Relaxed structures: Ir(001) on YF3(010) (β-YF3 structure)

The metal film is strained to fit the substrate, and the learned potential PET-MAD placed it. DFT then relaxed the substrate's upper half and the film's two nearest planes, with the rest of the film rigid.

The substrate's slab alone (72 F and 24 Y atoms), relaxed in r2SCAN+rVV10:
96
Lattice="4.3468 6.3644 0 -8.6937 6.3644 0 0 0 32.2967" pbc="T T F"
F -0.607 1.011 5.5
F -1.57 4.194 5.5
F 2.777 4.194 5.5
F -4.954 7.376 5.5
F -0.607 7.376 5.5
F -1.57 10.558 5.5
F -3.895 3.318 6.714
F 0.452 3.318 6.714
F -6.976 6.5 6.714
F -2.629 6.5 6.714
F 1.718 6.5 6.714
F -3.895 9.683 6.714
Y -1.827 2.38 6.757
Y -4.697 5.563 6.757
Y -0.35 5.563 6.757
Y -6.174 8.745 6.757
Y -1.827 8.745 6.757
Y -4.697 11.927 6.757
F -0.559 1.054 8.074
F -1.617 4.236 8.074
F 2.73 4.236 8.074
F -4.906 7.418 8.074
F -0.559 7.418 8.074
F -1.617 10.6 8.074
F -2.703 2.139 8.891
F -3.82 5.321 8.892
F 0.527 5.321 8.892
F -7.05 8.503 8.891
F -2.703 8.503 8.891
F -3.82 11.685 8.892
Y 0.281 0.831 10.19
F -0.378 3.042 10.198
Y -2.457 4.013 10.19
Y 1.89 4.013 10.19
F -6.144 6.225 10.197
F -1.797 6.225 10.197
F 2.55 6.225 10.197
Y -4.066 7.196 10.19
Y 0.281 7.196 10.19
F -4.725 9.407 10.198
F -0.378 9.407 10.198
Y -2.457 10.378 10.19
F -2.687 2.126 11.468
F -3.833 5.308 11.468
F 0.514 5.308 11.468
F -7.034 8.49 11.468
F -2.687 8.49 11.468
F -3.833 11.672 11.468
F -0.514 1.056 12.332
F -1.66 4.239 12.332
F 2.687 4.238 12.332
F -4.861 7.421 12.332
F -0.514 7.421 12.332
F -1.66 10.603 12.332
Y -1.892 2.349 13.607
F -3.97 3.32 13.6
F 0.376 3.32 13.6
Y -4.63 5.531 13.607
Y -0.283 5.531 13.607
F -6.898 6.502 13.6
F -2.551 6.502 13.6
F 1.796 6.502 13.6
Y -6.239 8.713 13.607
Y -1.892 8.713 13.607
F -3.971 9.684 13.6
Y -4.63 11.895 13.607
F -0.529 1.04 14.906
F -1.647 4.222 14.906
F 2.7 4.222 14.906
F -4.876 7.404 14.906
F -0.53 7.404 14.906
F -1.647 10.586 14.906
F -2.733 2.123 15.72
F -3.791 5.306 15.72
F 0.556 5.306 15.72
F -7.08 8.488 15.72
F -2.733 8.488 15.72
F -3.791 11.67 15.72
Y 0.347 0.795 17.037
Y -2.524 3.978 17.036
Y 1.823 3.978 17.036
Y -4 7.16 17.037
Y 0.347 7.16 17.037
Y -2.524 10.342 17.036
F -0.456 3.04 17.08
F -6.068 6.222 17.08
F -1.721 6.222 17.08
F 2.625 6.222 17.08
F -4.803 9.405 17.08
F -0.456 9.405 17.08
F -2.781 2.165 18.293
F -3.743 5.347 18.293
F 0.603 5.347 18.293
F -7.128 8.529 18.293
F -2.781 8.529 18.293
F -3.743 11.711 18.293

The strained film alone (48 Ir atoms), relaxed in r2SCAN+rVV10:
48
Lattice="4.3468 6.3644 0 -8.6937 6.3644 0 0 0 32.2967" pbc="T T F"
Ir 1.033 2.233 20.515
Ir -1.141 3.824 20.515
Ir 2.482 4.355 20.515
Ir -3.314 5.415 20.515
Ir 0.308 5.946 20.515
Ir 3.931 6.476 20.515
Ir -5.487 7.006 20.515
Ir -1.865 7.537 20.515
Ir 1.757 8.067 20.515
Ir -4.038 9.128 20.515
Ir -0.416 9.658 20.515
Ir -2.59 11.249 20.515
Ir -0.778 1.968 22.399
Ir -2.951 3.559 22.399
Ir 0.671 4.09 22.399
Ir -5.125 5.15 22.399
Ir -1.502 5.681 22.399
Ir 2.12 6.211 22.399
Ir -7.298 6.741 22.399
Ir -3.676 7.272 22.399
Ir -0.053 7.802 22.399
Ir -5.849 8.863 22.399
Ir -2.227 9.393 22.399
Ir -4.4 10.984 22.399
Ir 1.033 2.234 24.385
Ir -1.14 3.825 24.385
Ir 2.482 4.356 24.385
Ir -3.313 5.416 24.385
Ir 0.309 5.947 24.385
Ir 3.931 6.477 24.385
Ir -5.487 7.007 24.385
Ir -1.864 7.538 24.385
Ir 1.758 8.068 24.385
Ir -4.038 9.129 24.385
Ir -0.415 9.659 24.385
Ir -2.589 11.25 24.385
Ir -0.778 1.969 26.303
Ir -2.951 3.56 26.303
Ir 0.671 4.09 26.303
Ir -5.125 5.151 26.303
Ir -1.502 5.681 26.303
Ir 2.12 6.212 26.303
Ir -7.298 6.742 26.303
Ir -3.676 7.272 26.303
Ir -0.053 7.803 26.303
Ir -5.849 8.864 26.303
Ir -2.227 9.394 26.303
Ir -4.4 10.985 26.303
